Relaxed structures: C2/m TaSb2(20-1) on Fdd2 Sr3P4(010)

3 cells of TaSb2(20-1) on 2 of Sr3P4(010), with [112] along [101]; the film is strained by +4.8% and −0.2% in the plane and −0.9% along its normal. The learned potential PET-MAD placed the film on the substrate, for up to three pairs of terminations. DFT then relaxed up to 6 Å on each side of the interface, with the rest of the substrate held and the rest of the film rigid, and the same atoms of each slab alone.

The interface (48 P, 36 Sb, 36 Sr and 18 Ta atoms), relaxed in r2SCAN+rVV10:
138
Lattice="2.9185 7.1356 0 -8.7556 7.1356 0 0 0 53.76" pbc="T T F"
Sr -0.114 0.204 7.135
Sr -3.033 7.34 7.135
P -5.947 8.416 7.113
P -0.11 8.416 7.113
P -4.349 4.746 8.326
P 1.488 4.746 8.326
P -7.279 9.612 8.425
P -1.442 9.612 8.425
Sr -1.486 3.476 8.613
Sr -4.405 10.611 8.613
P -2.983 5.839 9.763
P -5.901 12.974 9.763
Sr -5.869 7.068 9.873
Sr -0.032 7.068 9.873
Sr -7.281 10.682 11.357
Sr -1.443 10.682 11.357
P -1.505 2.248 11.46
P -4.424 9.384 11.46
P -5.846 5.984 12.813
P -0.009 5.984 12.813
Sr -2.94 7.136 12.794
Sr 2.897 7.136 12.794
P -5.847 8.287 12.774
P -0.009 8.287 12.774
P -4.433 4.876 14.13
P 1.404 4.876 14.13
Sr -1.451 3.6 14.212
Sr -4.37 10.736 14.212
Sr -5.829 7.168 15.714
Sr 0.008 7.168 15.714
P -0.055 1.308 15.796
P -2.974 8.444 15.796
P -1.469 2.417 17.113
Sr 1.438 3.568 17.132
P -4.387 9.552 17.113
Sr -1.481 10.703 17.132
P -1.469 4.719 17.152
P -4.387 11.854 17.152
P -5.892 5.827 18.469
P -0.055 5.827 18.469
Sr -2.911 7.103 18.551
Sr -5.829 14.239 18.551
Sr -1.451 3.535 20.053
P -7.352 9.395 20.135
P -1.515 9.395 20.135
Sr -4.37 10.671 20.053
P -0.009 1.151 21.452
P -2.928 5.984 21.491
Sr -5.859 7.136 21.471
Sr -0.022 7.136 21.471
P -2.928 8.287 21.452
P -5.846 13.12 21.491
P -1.515 4.876 22.808
P -4.433 12.012 22.808
Sr -4.37 3.6 22.89
Sr 1.467 3.6 22.89
Sr 0.008 0.033 24.392
Sr -2.911 7.168 24.392
P -5.892 8.444 24.474
P -0.055 8.444 24.474
Sr -1.481 3.568 25.81
P -4.387 4.719 25.83
P 1.45 4.719 25.83
P -7.306 9.552 25.791
P -1.469 9.552 25.791
Sr -4.4 10.703 25.81
P -2.961 5.826 27.159
Sr -5.839 7.091 27.223
Sr -0.006 7.102 27.227
P -5.897 12.974 27.156
Sr 1.42 3.494 28.641
P -4.388 9.41 28.715
P -1.544 2.236 28.837
Sr -4.39 3.604 28.751
P -5.884 8.379 30.037
P -0.06 6.008 30.141
P -0.06 8.283 30.146
P -5.849 6.145 30.205
Sr -2.957 7.22 30.262
Sr -0.04 0.048 30.399
P 1.306 4.758 31.328
Sr -4.433 10.789 31.364
Sr -1.665 3.694 31.451
P -4.56 5.224 31.75
Sb 1.503 8.011 33.654
Sb -1.438 10.185 33.694
Sb -4.455 12.84 33.73
Sb -1.883 6.385 33.802
Sb -4.909 8.737 33.796
Sb 0.962 4.163 33.88
Ta -4.625 5.915 34.556
Ta -7.561 8.362 34.735
Ta -1.768 3.576 34.788
Ta -3.463 10.795 35.705
Ta 2.348 6.047 35.767
Ta -0.494 8.369 35.782
Sb -3.252 7.887 36.223
Sb -0.398 5.547 36.328
Sb -6.15 10.268 36.319
Sb -3.723 4.095 36.734
Sb -6.58 6.468 36.718
Sb -0.745 1.726 36.764
Sb 2.465 6.197 38.7
Sb -0.453 8.575 38.7
Sb -3.372 10.953 38.7
Sb -0.852 4.764 39.025
Sb -3.77 7.142 39.025
Sb -6.689 9.521 39.025
Ta -0.661 1.902 39.656
Ta -3.58 4.28 39.656
Ta -6.498 6.659 39.656
Ta 0.504 6.685 40.769
Ta -2.415 9.063 40.769
Ta -5.334 11.442 40.769
Sb 0.702 3.814 41.402
Sb -2.217 6.193 41.402
Sb -5.135 8.571 41.402
Sb -2.624 2.389 41.729
Sb -5.542 4.768 41.729
Sb -8.461 7.146 41.729
Sb 0.607 6.861 43.66
Sb -2.311 9.24 43.66
Sb -5.23 11.618 43.66
Sb 0.197 3.047 44.093
Sb -2.722 5.426 44.093
Sb -5.64 7.804 44.093
Ta -2.535 2.564 44.643
Ta -5.453 4.942 44.643
Ta -8.372 7.321 44.643
Ta 1.579 4.987 45.656
Ta -1.34 7.365 45.656
Ta -4.258 9.744 45.656
Sb -1.139 4.489 46.513
Sb -4.058 6.868 46.513
Sb -6.976 9.246 46.513
Sb 1.282 7.745 46.745
Sb -1.636 10.123 46.745
Sb -4.555 12.502 46.745

The strained slab of C2/m TaSb2(20-1) alone (36 Sb and 18 Ta atoms), relaxed in r2SCAN+rVV10:
54
Lattice="2.9185 7.1356 0 -8.7556 7.1356 0 0 0 26.88" pbc="T T F"
Sb 1.455 7.97 6.886
Sb -1.464 10.349 6.886
Sb -4.383 12.727 6.886
Sb 0.936 4.054 7.086
Sb -1.983 6.432 7.086
Sb -4.901 8.811 7.086
Ta -1.764 3.56 7.965
Ta -4.683 5.939 7.964
Ta -7.601 8.317 7.965
Ta 2.38 6.064 8.967
Ta -0.538 8.442 8.967
Ta -3.457 10.821 8.967
Sb -0.356 5.539 9.462
Sb -3.274 7.918 9.462
Sb -6.193 10.296 9.462
Sb -0.78 1.717 9.976
Sb -3.699 4.095 9.976
Sb -6.618 6.474 9.976
Sb 2.45 6.193 11.922
Sb -0.469 8.572 11.922
Sb -3.387 10.95 11.922
Sb -0.867 4.76 12.247
Sb -3.786 7.139 12.247
Sb -6.704 9.517 12.247
Ta -0.676 1.898 12.879
Ta -3.595 4.277 12.879
Ta -6.514 6.655 12.879
Ta 0.488 6.681 13.992
Ta -2.43 9.06 13.992
Ta -5.349 11.438 13.992
Sb 0.686 3.811 14.624
Sb -2.232 6.189 14.624
Sb -5.151 8.568 14.624
Sb -2.639 2.386 14.951
Sb -5.558 4.764 14.951
Sb -8.476 7.143 14.951
Sb 0.592 6.858 16.883
Sb -2.327 9.236 16.883
Sb -5.245 11.615 16.883
Sb 0.181 3.044 17.315
Sb -2.737 5.422 17.315
Sb -5.656 7.801 17.315
Ta -2.55 2.56 17.866
Ta -5.469 4.939 17.866
Ta -8.387 7.317 17.866
Ta 1.563 4.983 18.878
Ta -1.355 7.362 18.878
Ta -4.274 9.74 18.878
Sb -1.155 4.486 19.735
Sb -4.074 6.864 19.735
Sb -6.992 9.243 19.735
Sb 1.267 7.741 19.967
Sb -1.652 10.12 19.967
Sb -4.57 12.498 19.967
